Computed properties of K4PdAs2 (R-3m)

The starting structure is a guess, made by putting other elements into a known structure and scaling its cell.

VASP relaxed the cell in r2SCAN, with PBE PAW potentials (K_sv, As, Pd), a 450 eV cutoff, Gaussian smearing of 0.1 eV. That geometry also served for the hybrid HSE06 (VASP). A copy was also relaxed with PBEsol (Quantum ESPRESSO) and the machine-learned potential PET-OMAD-S.

Computing times, on virtual CPUs of a shared Intel Xeon server
Method | k-points | One run
r2SCAN (VASP) | 8×8×8 | not given
r2SCAN (GPAW) | 8×8×8 | 19 min on 8 CPUs
PBEsol (Quantum ESPRESSO) | 8×8×8 | not given
OFR2 (VASP) | 8×8×8 | not given
v2-sregTM (VASP) | 8×8×8 | not given
HSE06 (VASP) | 8×8×8 | not given
PET-OMAD-S | n/a | under 1 s on 1 CPU
PBEsol+DMFT (w2dynamics) | 8×8×8 | not given
One run is the wall time to compute the 7-atom cell from scratch, at fixed geometry with those k-points, plus any analysis of its bands, orbitals and charges, which differs between methods. HSE06 (VASP) takes its exact exchange from every second k-point along each axis. DMFT's k-points and times are for primitive cells, which can have fewer atoms, and one run covers its bands and all the iterations of its loop.

HSE06 tends to make a metal's bands too wide and its moments too large, so a GGA is often nearer to measurement. The density of states is a broadened average over interpolated bands, and can be 20% or more from the value at the Fermi level itself.

{"space_group": "R-3m (No. 166, hexagonal axes)", "abc_angstrom": [5.602, 5.602, 27.746], "angles": [90, 90, 120], "sites": [["K", "6c", 0, 0, 0.208], ["K", "6c", 0, 0, 0.3716], ["As", "6c", 0, 0, 0.0845], ["Pd", "3a", 0, 0, 0]]}

Property | r2SCAN | HSE06 | PBEsol | PET-OMAD-S
Formation energy (eV/atom) | −0.444 | n/a | −0.296 | −0.276
Volume per atom (Å³) | 35.90 | n/a | 34.65 | 35.14
Bulk modulus (GPa) | n/a | n/a | n/a | 17
Density of states at E_F (states/eV per atom) | 0.86 | 0.26 | 0.80 | n/a

It has no band gap in r2SCAN, and the states at the Fermi level are mainly Pd d and As p. It has none in HSE06 either. Dynamical mean-field theory (PBEsol+DMFT in w2dynamics; U = 5.1 eV and J = 0.7 eV on Pd d; a static U of 2 eV on As p) describes the paramagnet at 600 K. Such results depend on U and J, and some true Mott insulators stay metals. The paramagnet is a Fermi liquid. It has a mass enhancement of 1.0 and no large unscreened d moment.

At 0 K, PET-OMAD-S finds no imaginary vibration in a supercell of 28 atoms.